Relaxed structures: amorphous AlLuO3 on GaN

The learned potential PET-MAD made the insulator by melting and quenching. DFT then relaxed each cell, the stacks only partly.

A periodic stack with two interfaces, and hydrogen caps where the channel is cut (Al23Ga120H18Lu23N120O78), relaxed in r2SCAN:
382
Lattice="9.5674 5.5237 0 -9.5674 5.5237 0 0 0 45.723" pbc="T T T"
Ga 4.77 2.792 0.05
Ga -0.018 5.511 0.025
Ga 3.154 5.537 0.074
Ga -1.566 8.275 0.114
Ga 1.603 8.258 0.127
Ga -6.375 5.497 0.339
N -0.028 1.832 0.614
N 3.164 1.842 0.61
N -1.637 4.631 0.607
N 1.585 4.565 0.646
N 4.781 4.642 0.631
N 7.98 4.63 0.606
N 6.391 7.353 0.591
N -4.786 4.573 0.684
N 0.006 7.322 0.727
N 3.2 7.349 0.704
N -3.219 7.369 0.651
N 1.581 10.119 0.669
Ga -3.18 1.836 2.547
Ga -0.011 1.839 2.554
Ga 3.181 1.864 2.617
Ga -4.764 4.588 2.632
Ga -1.6 4.604 2.565
Ga 1.592 4.598 2.593
Ga 4.792 4.621 2.585
Ga 7.97 4.62 2.562
Ga -3.191 7.36 2.594
Ga -0.002 7.351 2.636
Ga 3.198 7.363 2.62
Ga 1.571 10.121 2.634
N 0 0 3.237
N -4.784 2.762 3.237
N -1.595 2.762 3.237
N 1.595 2.762 3.237
N 4.784 2.762 3.237
N -6.378 5.524 3.237
N -3.189 5.524 3.237
N 0 5.524 3.237
N 3.189 5.524 3.237
N 6.378 5.524 3.237
N -1.595 8.286 3.237
N 1.595 8.286 3.237
Ga 0 0 5.194
Ga -4.784 2.762 5.194
Ga -1.595 2.762 5.194
Ga 1.595 2.762 5.194
Ga 4.784 2.762 5.194
Ga -6.378 5.524 5.194
Ga -3.189 5.524 5.194
Ga 0 5.524 5.194
Ga 3.189 5.524 5.194
Ga 6.378 5.524 5.194
Ga -1.595 8.286 5.194
Ga 1.595 8.286 5.194
N -3.189 1.841 5.835
N 0 1.841 5.835
N 3.189 1.841 5.835
N -7.973 4.603 5.835
N -4.784 4.603 5.835
N -1.595 4.603 5.835
N 1.595 4.603 5.835
N 4.784 4.603 5.835
N 7.973 4.603 5.835
N -3.189 7.365 5.835
N 0 7.365 5.835
N 3.189 7.365 5.835
Ga -3.189 1.841 7.792
Ga 0 1.841 7.792
Ga 3.189 1.841 7.792
Ga -7.973 4.603 7.792
Ga -4.784 4.603 7.792
Ga -1.595 4.603 7.792
Ga 1.595 4.603 7.792
Ga 4.784 4.603 7.792
Ga 7.973 4.603 7.792
Ga -3.189 7.365 7.792
Ga 0 7.365 7.792
Ga 3.189 7.365 7.792
N 0 0 8.432
N -4.784 2.762 8.432
N -1.595 2.762 8.432
N 1.595 2.762 8.432
N 4.784 2.762 8.432
N -6.378 5.524 8.432
N -3.189 5.524 8.432
N 0 5.524 8.432
N 3.189 5.524 8.432
N 6.378 5.524 8.432
N -1.595 8.286 8.432
N 1.595 8.286 8.432
Ga 0 0 10.389
Ga -4.784 2.762 10.389
Ga -1.595 2.762 10.389
Ga 1.595 2.762 10.389
Ga 4.784 2.762 10.389
Ga -6.378 5.524 10.389
Ga -3.189 5.524 10.389
Ga 0 5.524 10.389
Ga 3.189 5.524 10.389
Ga 6.378 5.524 10.389
Ga -1.595 8.286 10.389
Ga 1.595 8.286 10.389
N -3.189 1.841 11.029
N 0 1.841 11.029
N 3.189 1.841 11.029
N -7.973 4.603 11.029
N -4.784 4.603 11.029
N -1.595 4.603 11.029
N 1.595 4.603 11.029
N 4.784 4.603 11.029
N 7.973 4.603 11.029
N -3.189 7.365 11.029
N 0 7.365 11.029
N 3.189 7.365 11.029
H -3.189 1.841 12.049
H 0 1.841 12.049
H 3.189 1.841 12.049
H -7.973 4.603 12.049
H -1.595 4.603 12.049
H 4.784 4.603 12.049
H -3.189 7.365 12.049
H 0 7.365 12.049
H 3.189 7.365 12.049
H -3.189 1.841 16.009
H 0 1.841 16.009
H 3.189 1.841 16.009
H -7.973 4.603 16.009
H -1.595 4.603 16.009
H 4.784 4.603 16.009
H -3.189 7.365 16.009
H 0 7.365 16.009
H 3.189 7.365 16.009
N -3.189 1.841 17.029
N 0 1.841 17.029
N 3.189 1.841 17.029
N -7.973 4.603 17.029
N -4.784 4.603 17.029
N -1.595 4.603 17.029
N 1.595 4.603 17.029
N 4.784 4.603 17.029
N 7.973 4.603 17.029
N -3.189 7.365 17.029
N 0 7.365 17.029
N 3.189 7.365 17.029
Ga 0 0 17.669
Ga -4.784 2.762 17.669
Ga -1.595 2.762 17.669
Ga 1.595 2.762 17.669
Ga 4.784 2.762 17.669
Ga -6.378 5.524 17.669
Ga -3.189 5.524 17.669
Ga 0 5.524 17.669
Ga 3.189 5.524 17.669
Ga 6.378 5.524 17.669
Ga -1.595 8.286 17.669
Ga 1.595 8.286 17.669
N 0 0 19.626
N -4.784 2.762 19.626
N -1.595 2.762 19.626
N 1.595 2.762 19.626
N 4.784 2.762 19.626
N -6.378 5.524 19.626
N -3.189 5.524 19.626
N 0 5.524 19.626
N 3.189 5.524 19.626
N 6.378 5.524 19.626
N -1.595 8.286 19.626
N 1.595 8.286 19.626
Ga -3.189 1.841 20.266
Ga 0 1.841 20.266
Ga 3.189 1.841 20.266
Ga -7.973 4.603 20.266
Ga -4.784 4.603 20.266
Ga -1.595 4.603 20.266
Ga 1.595 4.603 20.266
Ga 4.784 4.603 20.266
Ga 7.973 4.603 20.266
Ga -3.189 7.365 20.266
Ga 0 7.365 20.266
Ga 3.189 7.365 20.266
N -3.189 1.841 22.223
N 0 1.841 22.223
N 3.189 1.841 22.223
N -7.973 4.603 22.223
N -4.784 4.603 22.223
N -1.595 4.603 22.223
N 1.595 4.603 22.223
N 4.784 4.603 22.223
N 7.973 4.603 22.223
N -3.189 7.365 22.223
N 0 7.365 22.223
N 3.189 7.365 22.223
Ga 0 0 22.863
Ga -4.784 2.762 22.863
Ga -1.595 2.762 22.863
Ga 1.595 2.762 22.863
Ga 4.784 2.762 22.863
Ga -6.378 5.524 22.863
Ga -3.189 5.524 22.863
Ga 0 5.524 22.863
Ga 3.189 5.524 22.863
Ga 6.378 5.524 22.863
Ga -1.595 8.286 22.863
Ga 1.595 8.286 22.863
N 0 0 24.82
N -4.784 2.762 24.82
N -1.595 2.762 24.82
N 1.595 2.762 24.82
N 4.784 2.762 24.82
N -6.378 5.524 24.82
N -3.189 5.524 24.82
N 0 5.524 24.82
N 3.189 5.524 24.82
N 6.378 5.524 24.82
N -1.595 8.286 24.82
N 1.595 8.286 24.82
Ga 1.595 4.606 25.439
Ga 3.192 7.373 25.437
Ga -0.013 1.846 25.472
Ga -7.96 4.612 25.456
Ga -4.785 4.612 25.47
Ga -1.591 4.593 25.479
Ga 4.791 4.606 25.462
Ga 7.965 4.599 25.473
Ga -6.369 7.365 25.453
Ga -3.186 7.368 25.496
Ga -0.009 7.362 25.477
Ga 6.383 7.358 25.479
N -0.03 1.847 27.45
N 3.209 1.866 27.377
N -7.934 4.634 27.389
N -4.77 4.632 27.406
N -1.564 4.564 27.425
N 1.614 4.605 27.363
N 4.802 4.633 27.394
N -0.012 7.35 27.442
N 6.383 7.344 27.435
N 3.2 7.406 27.37
N -1.598 10.114 27.418
N -3.176 7.377 27.466
Ga 1.609 2.753 27.943
Ga -4.774 2.797 27.989
Ga 3.213 5.562 27.96
Ga 1.604 8.304 27.976
Ga 0.014 11.031 27.985
Ga -1.636 2.746 28.139
Ga 4.779 2.797 28.071
Ga -3.154 5.516 28.068
Ga 0.025 5.496 28.055
Ga 6.386 5.493 28.12
Ga -6.351 5.574 28.105
Ga -1.591 8.288 28.126
O -4.697 2.752 29.845
O 1.62 2.83 29.813
O -2.932 5.28 29.845
O 2.917 5.714 29.761
O 1.491 8.415 29.811
O 0.075 10.901 29.825
O 4.783 3.076 29.868
O 0.193 5.176 29.888
O -6.121 5.861 29.884
O 6.37 5.538 29.997
O -1.459 8.535 30.009
O -1.839 2.495 30.093
Al 1.769 4.547 30.392
Al 0.12 9.278 30.492
Al 6.11 7.179 30.632
Lu 0.022 1.572 31.108
Lu -4.629 4.811 31.101
Lu 2.955 7.478 31.109
Lu 3.301 2.141 31.182
Lu -1.442 4.613 31.235
Lu -3.248 9.038 31.261
O 2.446 4.134 31.931
O -4.308 6.853 31.865
O 5.075 6.981 32.027
O 0.316 9.297 32.228
O -6.209 3.807 32.251
O -7.73 6.496 32.344
O -0.068 3.356 32.525
O 1.466 6.98 32.545
O -3.103 4.225 32.551
O -1.004 0.77 32.712
O -0.884 6.026 32.785
Al -0.175 7.66 33.007
O -1.88 8.741 33.037
O 4.836 3.328 33.319
Al -7.146 4.955 33.335
Al -0.731 10.268 33.447
Lu 1.275 5.074 33.481
Al -4.482 7.115 33.579
Lu 4.45 7.713 33.883
Lu 0.537 1.937 34.106
O -5.726 5.959 34.09
Lu -2.083 4.987 34.299
O 3.426 5.853 34.28
O -8.692 5.176 34.374
Al 3.895 4.203 34.472
O -3.115 6.905 34.655
O 2.934 9.041 34.721
O 2.3 3.253 34.813
O -0.309 7.896 34.833
O 7.804 4.74 34.968
Al -2.067 8.458 34.958
O -0.114 4.676 35.165
O -3.695 3.275 35.284
O -0.784 1.846 35.768
Lu -5.224 4.74 35.766
Lu 1.212 9.081 36.052
O 4.34 3.923 36.169
Al 8.274 5.773 36.308
Al 2.725 3.302 36.577
O -2.267 5.333 36.598
O -2.614 8.424 36.717
Lu -2.27 2.954 36.917
Lu -0.094 5.551 37.043
O -4.908 6.496 36.999
O -6.858 4.72 37.139
Al -3.181 6.807 37.066
O 1.405 7.241 37.215
O 1.956 4.682 37.344
O 6.909 6.322 37.305
O -0.15 10.365 37.259
O 2.19 2.072 37.75
Lu 5.578 4.634 37.794
Al -6.367 6.178 37.938
Al 2.578 6.23 38.046
O 4.26 6.622 38.369
O -0.6 3.769 38.513
O -3.631 3.617 38.662
O -3.036 6.588 38.85
O 3.963 3.788 39.046
Lu -0.441 9.836 39.223
Lu 1.605 3.612 39.37
O 6.93 4.114 39.45
Al -3.947 5.238 39.527
O -5.747 5.473 39.477
O -0.732 7.633 39.456
Al 5.108 7.718 39.475
O 1.679 5.858 39.551
O 1.457 8.973 39.905
Al -2.462 7.891 40.016
Al 0.853 7.275 40.125
Lu -1.74 3.324 40.295
Al -6.655 4.233 40.437
O 6.537 7.103 40.367
Al 4.217 3.123 40.638
O 4.147 8.555 40.695
O 2.6 2.465 40.954
O -3.137 4.757 41.043
O -4.03 7.509 40.964
O 9.211 5.538 41.072
O 0.038 3.298 41.457
Lu 6.935 5.301 41.45
O 4.815 4.526 41.608
O -1.827 8.675 41.618
O 0.893 7.092 41.841
O -6.803 5.02 42.019
Lu 1.282 1.141 42.168
Lu -4.708 4.245 42.557
Lu 0.026 9.018 42.751
Lu -3.204 7.551 42.961
Al -0.007 3.666 43.19
Al 4.579 4.728 43.307
Al 1.595 6.441 43.282
O 6.17 5.414 43.735
O 1.344 2.659 43.814
O -1.491 3.052 43.833
O -9.275 5.372 43.818
O 4.735 3.058 43.939
O 0.317 5.31 43.875
O 3.097 5.566 43.851
O -3.713 5.695 43.892
O 4.675 8.326 43.916
O -1.457 8.147 44.047
O 1.502 7.999 44.071
Ga 0.011 0.014 45.613
Ga 1.546 2.735 45.65
Ga -1.623 2.779 45.615
Ga 6.401 5.536 45.596
Ga -3.245 5.525 45.675
Ga 4.773 8.243 45.681

A periodic stack with two interfaces, and hydrogen caps where the channel is cut (Al23Ga120H18Lu23N120O78), relaxed in r2SCAN:
382
Lattice="9.5674 5.5237 0 -9.5674 5.5237 0 0 0 45.3814" pbc="T T T"
Ga -6.431 5.545 0.026
Ga -3.239 5.531 0.027
Ga -0.024 5.587 0.011
Ga 4.762 8.281 0.019
Ga -0.001 0.025 0.102
Ga 6.404 5.488 0.052
Ga -1.584 8.312 0.055
Ga 1.591 8.337 0.057
N -3.186 1.84 0.622
N -0.037 1.89 0.623
N -4.825 4.614 0.637
N 1.576 4.635 0.584
N 4.761 4.61 0.621
N -1.619 4.656 0.637
N -3.208 7.391 0.613
N 3.165 7.37 0.646
N 3.152 1.864 0.653
N -7.987 4.638 0.715
N -0.002 7.395 0.684
N -1.579 10.132 0.711
Ga -3.184 1.843 2.579
Ga 3.182 1.844 2.592
Ga -0.006 1.854 2.582
Ga -7.973 4.607 2.629
Ga -4.792 4.604 2.592
Ga -1.596 4.609 2.588
Ga 1.596 4.609 2.563
Ga 4.776 4.604 2.579
Ga -3.193 7.37 2.583
Ga 0.001 7.369 2.611
Ga 3.185 7.361 2.588
Ga -1.592 10.127 2.631
N 0 0 3.237
N -4.784 2.762 3.237
N -1.595 2.762 3.237
N 1.595 2.762 3.237
N 4.784 2.762 3.237
N -6.378 5.524 3.237
N -3.189 5.524 3.237
N 0 5.524 3.237
N 3.189 5.524 3.237
N 6.378 5.524 3.237
N -1.595 8.286 3.237
N 1.595 8.286 3.237
Ga 0 0 5.194
Ga -4.784 2.762 5.194
Ga -1.595 2.762 5.194
Ga 1.595 2.762 5.194
Ga 4.784 2.762 5.194
Ga -6.378 5.524 5.194
Ga -3.189 5.524 5.194
Ga 0 5.524 5.194
Ga 3.189 5.524 5.194
Ga 6.378 5.524 5.194
Ga -1.595 8.286 5.194
Ga 1.595 8.286 5.194
N -3.189 1.841 5.835
N 0 1.841 5.835
N 3.189 1.841 5.835
N -7.973 4.603 5.835
N -4.784 4.603 5.835
N -1.595 4.603 5.835
N 1.595 4.603 5.835
N 4.784 4.603 5.835
N 7.973 4.603 5.835
N -3.189 7.365 5.835
N 0 7.365 5.835
N 3.189 7.365 5.835
Ga -3.189 1.841 7.792
Ga 0 1.841 7.792
Ga 3.189 1.841 7.792
Ga -7.973 4.603 7.792
Ga -4.784 4.603 7.792
Ga -1.595 4.603 7.792
Ga 1.595 4.603 7.792
Ga 4.784 4.603 7.792
Ga 7.973 4.603 7.792
Ga -3.189 7.365 7.792
Ga 0 7.365 7.792
Ga 3.189 7.365 7.792
N 0 0 8.432
N -4.784 2.762 8.432
N -1.595 2.762 8.432
N 1.595 2.762 8.432
N 4.784 2.762 8.432
N -6.378 5.524 8.432
N -3.189 5.524 8.432
N 0 5.524 8.432
N 3.189 5.524 8.432
N 6.378 5.524 8.432
N -1.595 8.286 8.432
N 1.595 8.286 8.432
Ga 0 0 10.389
Ga -4.784 2.762 10.389
Ga -1.595 2.762 10.389
Ga 1.595 2.762 10.389
Ga 4.784 2.762 10.389
Ga -6.378 5.524 10.389
Ga -3.189 5.524 10.389
Ga 0 5.524 10.389
Ga 3.189 5.524 10.389
Ga 6.378 5.524 10.389
Ga -1.595 8.286 10.389
Ga 1.595 8.286 10.389
N -3.189 1.841 11.029
N 0 1.841 11.029
N 3.189 1.841 11.029
N -7.973 4.603 11.029
N -4.784 4.603 11.029
N -1.595 4.603 11.029
N 1.595 4.603 11.029
N 4.784 4.603 11.029
N 7.973 4.603 11.029
N -3.189 7.365 11.029
N 0 7.365 11.029
N 3.189 7.365 11.029
H -3.189 1.841 12.049
H 0 1.841 12.049
H 3.189 1.841 12.049
H -7.973 4.603 12.049
H -1.595 4.603 12.049
H 4.784 4.603 12.049
H -3.189 7.365 12.049
H 0 7.365 12.049
H 3.189 7.365 12.049
H -3.189 1.841 16.009
H 0 1.841 16.009
H 3.189 1.841 16.009
H -7.973 4.603 16.009
H -1.595 4.603 16.009
H 4.784 4.603 16.009
H -3.189 7.365 16.009
H 0 7.365 16.009
H 3.189 7.365 16.009
N -3.189 1.841 17.029
N 0 1.841 17.029
N 3.189 1.841 17.029
N -7.973 4.603 17.029
N -4.784 4.603 17.029
N -1.595 4.603 17.029
N 1.595 4.603 17.029
N 4.784 4.603 17.029
N 7.973 4.603 17.029
N -3.189 7.365 17.029
N 0 7.365 17.029
N 3.189 7.365 17.029
Ga 0 0 17.669
Ga -4.784 2.762 17.669
Ga -1.595 2.762 17.669
Ga 1.595 2.762 17.669
Ga 4.784 2.762 17.669
Ga -6.378 5.524 17.669
Ga -3.189 5.524 17.669
Ga 0 5.524 17.669
Ga 3.189 5.524 17.669
Ga 6.378 5.524 17.669
Ga -1.595 8.286 17.669
Ga 1.595 8.286 17.669
N 0 0 19.626
N -4.784 2.762 19.626
N -1.595 2.762 19.626
N 1.595 2.762 19.626
N 4.784 2.762 19.626
N -6.378 5.524 19.626
N -3.189 5.524 19.626
N 0 5.524 19.626
N 3.189 5.524 19.626
N 6.378 5.524 19.626
N -1.595 8.286 19.626
N 1.595 8.286 19.626
Ga -3.189 1.841 20.266
Ga 0 1.841 20.266
Ga 3.189 1.841 20.266
Ga -7.973 4.603 20.266
Ga -4.784 4.603 20.266
Ga -1.595 4.603 20.266
Ga 1.595 4.603 20.266
Ga 4.784 4.603 20.266
Ga 7.973 4.603 20.266
Ga -3.189 7.365 20.266
Ga 0 7.365 20.266
Ga 3.189 7.365 20.266
N -3.189 1.841 22.223
N 0 1.841 22.223
N 3.189 1.841 22.223
N -7.973 4.603 22.223
N -4.784 4.603 22.223
N -1.595 4.603 22.223
N 1.595 4.603 22.223
N 4.784 4.603 22.223
N 7.973 4.603 22.223
N -3.189 7.365 22.223
N 0 7.365 22.223
N 3.189 7.365 22.223
Ga 0 0 22.863
Ga -4.784 2.762 22.863
Ga -1.595 2.762 22.863
Ga 1.595 2.762 22.863
Ga 4.784 2.762 22.863
Ga -6.378 5.524 22.863
Ga -3.189 5.524 22.863
Ga 0 5.524 22.863
Ga 3.189 5.524 22.863
Ga 6.378 5.524 22.863
Ga -1.595 8.286 22.863
Ga 1.595 8.286 22.863
N 0 0 24.82
N -4.784 2.762 24.82
N -1.595 2.762 24.82
N 1.595 2.762 24.82
N 4.784 2.762 24.82
N -6.378 5.524 24.82
N -3.189 5.524 24.82
N 0 5.524 24.82
N 3.189 5.524 24.82
N 6.378 5.524 24.82
N -1.595 8.286 24.82
N 1.595 8.286 24.82
Ga 4.789 4.613 25.428
Ga -6.377 7.36 25.447
Ga -3.175 7.352 25.45
Ga 0.002 7.36 25.446
Ga -3.201 1.849 25.502
Ga -0.003 1.841 25.46
Ga -4.785 4.597 25.491
Ga -1.601 4.591 25.478
Ga 1.602 4.612 25.459
Ga 7.972 4.603 25.478
Ga 3.205 7.366 25.455
Ga 1.593 10.118 25.482
N 4.818 4.612 27.346
N 0.028 1.824 27.412
N -1.606 4.529 27.433
N 1.641 4.62 27.423
N -3.141 7.315 27.382
N 0.014 7.322 27.359
N 3.256 7.346 27.374
N -6.365 7.358 27.394
N -1.581 10.124 27.449
N -4.794 4.596 27.453
N 6.352 7.369 27.471
N 1.597 10.076 27.458
Ga -4.737 8.282 27.908
Ga 1.615 2.782 27.978
Ga -0.007 5.491 28.026
Ga 3.26 5.539 28.015
Ga 1.631 8.189 28.024
Ga -1.548 8.253 28.038
Ga -1.585 2.686 28.098
Ga -6.381 5.516 28.066
Ga -3.182 5.487 28.068
Ga 6.372 5.516 28.061
Ga 0.02 11.022 28.063
Ga 4.749 8.295 28.197
O 1.748 7.576 29.716
O -4.39 8.507 29.661
O -0.123 5.23 29.823
O -1.349 8.083 29.848
O 1.691 2.776 29.878
O 3.581 5.297 29.908
O -3.25 5.441 29.947
O 6.421 5.538 29.949
O -6.577 5.686 29.912
O 0.035 0.268 29.955
O -1.591 2.361 29.964
O 4.407 8.452 30.013
Al 1.589 1.057 30.516
Al 7.932 6.227 30.693
Al 2.415 4.169 30.765
Al 5.116 4.382 30.754
Lu -3.078 7.442 30.935
Lu 0.156 7.049 30.956
Lu -1.551 4.182 31.097
Lu -4.957 4.747 31.229
Lu 3.185 7.203 31.33
O 3.721 3.55 31.736
O 1.723 5.361 31.846
O 6.36 3.859 31.929
O -3.275 3.622 32.097
O 1.69 1.203 32.212
O -1.633 6.459 32.223
O 1.495 8.06 32.331
O 8.06 5.919 32.434
O -4.518 6.582 32.474
O -0.404 4.214 32.922
O 4.671 6.789 32.992
O -5.547 3.877 33.207
Al 7.413 4.309 33.273
Lu 3.184 2.297 33.429
Al -4.08 2.817 33.386
Al 1.34 4.717 33.537
Al -1.101 5.611 33.675
Lu 0.326 0.556 33.752
O -0.377 9.524 33.771
Al -3.507 6.819 33.882
Al 0.76 8.139 33.907
O 3.076 4.666 34.164
O 0.458 6.312 34.168
O -2.562 8.262 34.188
O 1.243 2.959 34.318
Al 4.423 5.744 34.404
Al -6.385 4.351 34.667
O 6.109 5.008 34.673
O -2.541 5.583 34.652
O -7.137 5.936 34.722
O -3.221 2.749 34.902
O -4.767 7.508 35.007
O 2.005 8.63 35.051
Al -3.646 8.884 35.485
O -0.649 1.229 35.608
Al 0.429 2.611 35.856
O -5.277 4.521 36.045
O 4.39 6.585 35.981
Lu 6.781 6.709 36.209
O -0.628 3.945 36.374
Lu -3.143 4.396 36.365
Lu 2.454 7.263 36.628
Lu -5.792 6.466 36.706
O 0.152 7.084 36.712
O 4.509 3.747 36.834
O 1.867 5.199 36.815
O 1.886 2.35 36.923
O -2.576 8.947 36.91
Al 0.155 5.353 37.057
Al 2.797 3.84 37.245
O -3.467 6.245 37.602
O -3.031 2.763 37.872
Al 5.785 4.003 38.033
Lu -1.384 7.521 37.952
O 6.418 5.605 38.387
O -0.775 5.439 38.56
O 2.924 7.73 38.624
O -6.074 6.325 38.818
O 2.765 3.796 38.974
O -0.339 9.041 38.98
Lu 4.915 7.166 39.152
O -0.284 1.654 39.265
Lu -1.475 3.587 39.293
O -4.107 8.651 39.51
Lu 1.873 1.87 39.61
Lu 8.313 5.346 39.566
Lu -4.037 6.362 39.712
Lu 1.416 8.333 40.074
Al 4 3.888 40.204
O -2.976 4.574 40.511
O 4.327 5.518 40.6
O 5.28 7.916 40.987
O -0.158 3.786 41.184
O 2.948 3.099 41.352
O 0.89 6.756 41.374
O -2.542 7.032 41.447
O 2.637 9.443 41.359
O 7.792 5.874 41.512
O -8.042 6.396 41.558
O -5.165 6.365 41.597
O -0.023 9.359 41.711
Lu -4.962 4.1 42.063
Lu 1.678 4.842 42.214
Lu -1.659 5.055 42.206
Lu -0.3 1.901 42.314
Lu 5.124 6.344 42.459
Al -8.076 4.697 42.562
Al -3.832 7.009 42.619
Al -6.604 7.214 42.573
Al 0.119 7.717 42.739
Al -1.421 10.121 42.796
O 1.587 2.755 43.486
O -1.561 3.137 43.507
O -3.385 5.522 43.533
O 3.28 5.55 43.453
O -0.013 5.904 43.525
O -4.992 7.959 43.544
O 6.589 5.198 43.616
O 9.514 5.535 43.614
O -6.715 5.578 43.569
O 4.777 8.164 43.591
O -1.409 8.428 43.579
O 1.403 8.596 43.638
Ga -1.636 2.828 45.326
Ga 3.186 5.555 45.305
Ga 1.568 2.783 45.355
Ga 4.736 2.773 45.369
